Relaxed structures: Zn0.1875Cd0.8125Se/Zn0.125Cd0.1875Mg0.6875Se on InP(001)

Each layer is strained to the substrate's lattice, and an alloy is one quasirandom cell.

Bulk Zn0.125Cd0.1875Mg0.6875Se, strained in its (001) plane (3 Cd, 11 Mg, 16 Se and 2 Zn atoms), relaxed in r2SCAN+rVV10:
32
Lattice="8.3226 0 0 0 8.3226 0 0 0 11.9861" pbc="T T T"
Mg 4.163 4.179 0.72
Mg 8.316 4.201 0.717
Mg 4.162 8.305 0.72
Mg 8.298 8.317 0.704
Se 2.081 4.156 2.185
Se 6.233 4.169 2.248
Se 2.066 8.318 2.157
Se 6.234 8.32 2.236
Mg 6.231 6.254 3.741
Cd 2.097 2.058 3.788
Mg 6.236 2.075 3.762
Cd 2.096 6.253 3.786
Se 8.273 2.081 5.316
Se 8.258 6.242 5.282
Se 4.223 6.288 5.339
Se 4.21 2.01 5.371
Mg 4.161 4.164 6.789
Mg 8.32 4.179 6.773
Zn 4.18 8.292 6.776
Mg 8.321 8.306 6.771
Se 2.148 8.211 8.197
Se 6.189 8.319 8.208
Se 6.243 4.16 8.252
Se 2.076 4.275 8.262
Cd 2.09 2.062 9.713
Mg 6.234 2.075 9.704
Mg 6.234 6.245 9.71
Zn 2.103 6.263 9.728
Se 0.059 6.261 11.143
Se 8.262 2.092 11.247
Se 4.111 6.243 11.17
Se 4.22 2.079 11.263

A superlattice of the two layers (25 Cd, 17 Mg, 48 Se and 6 Zn atoms), relaxed in r2SCAN:
96
Lattice="8.3226 0 0 0 8.3226 0 0 0 36.6562" pbc="T T T"
Cd 4.167 0.007 0.83
Zn 8.3 0.011 0.781
Cd 4.171 4.157 0.82
Cd 8.307 4.159 0.754
Se 1.939 0.003 2.254
Se 6.371 0.002 2.292
Se 2.051 4.158 2.366
Se 6.267 4.159 2.402
Cd 1.989 2.048 3.927
Cd 1.989 6.273 3.922
Cd 6.327 6.272 3.949
Cd 6.327 2.048 3.952
Se 4.151 2.07 5.418
Se 4.151 6.25 5.415
Se 0.005 2.075 5.675
Se 0.006 6.241 5.672
Zn 0.001 4.158 7.021
Cd 4.157 4.16 7.011
Zn 0.001 8.318 7.015
Cd 4.157 8.32 7.015
Se 1.962 4.159 8.489
Se 6.357 4.159 8.484
Se 1.967 8.32 8.465
Se 6.353 8.32 8.46
Cd 2.008 2.063 10.086
Cd 6.313 2.064 10.085
Cd 2.007 6.255 10.086
Cd 6.312 6.255 10.085
Se 4.16 2.079 11.594
Se 4.159 6.24 11.593
Se 0 1.966 11.792
Se 0 6.352 11.791
Cd 0.004 4.159 13.244
Cd 4.154 4.16 13.199
Cd 4.155 8.32 13.207
Zn 0.004 8.319 13.256
Se 1.981 8.32 14.714
Se 6.339 8.32 14.695
Se 2.094 4.161 14.828
Se 6.224 4.16 14.809
Cd 2.061 2.046 16.381
Cd 6.259 2.045 16.355
Cd 2.062 6.274 16.384
Cd 6.258 6.274 16.357
Se 4.172 2.061 17.96
Se 8.309 2.081 18.004
Se 8.307 6.243 18.01
Se 4.173 6.257 17.967
Mg 4.187 0.002 19.45
Mg 4.186 4.155 19.424
Mg 8.288 0.004 19.47
Mg 8.29 4.161 19.482
Se 2.084 0.002 20.873
Se 2.098 4.152 20.884
Se 6.23 0.013 20.981
Se 6.214 4.146 20.992
Mg 6.226 6.251 22.448
Cd 2.102 2.067 22.5
Mg 6.225 2.069 22.499
Cd 2.103 6.248 22.484
Se 8.276 2.084 24.024
Se 8.259 6.24 23.974
Se 4.228 6.292 24.038
Se 4.207 2.02 24.087
Mg 4.168 4.177 25.479
Mg 8.318 4.184 25.467
Mg 0.001 8.302 25.459
Zn 4.184 8.295 25.469
Se 6.245 4.162 26.938
Se 2.081 4.277 26.933
Se 2.15 8.22 26.877
Se 6.197 8.32 26.89
Cd 2.099 2.071 28.391
Mg 6.224 2.072 28.376
Mg 6.23 6.25 28.381
Zn 2.109 6.264 28.387
Se 4.116 6.237 29.832
Se 0.059 6.259 29.786
Se 4.228 2.093 29.942
Se 8.259 2.083 29.898
Mg 8.314 4.198 31.321
Mg 4.176 8.299 31.345
Mg 8.306 8.303 31.324
Mg 4.176 4.192 31.382
Se 2.059 4.171 32.801
Se 2.073 8.318 32.759
Se 6.248 8.304 32.843
Se 6.271 4.186 32.877
Mg 6.267 2.066 34.333
Cd 2.055 2.062 34.385
Cd 2.053 6.265 34.401
Mg 6.267 6.263 34.372
Se 8.255 1.965 35.944
Se 4.227 2.082 35.861
Se 4.22 6.244 35.881
Se 8.261 6.365 35.966
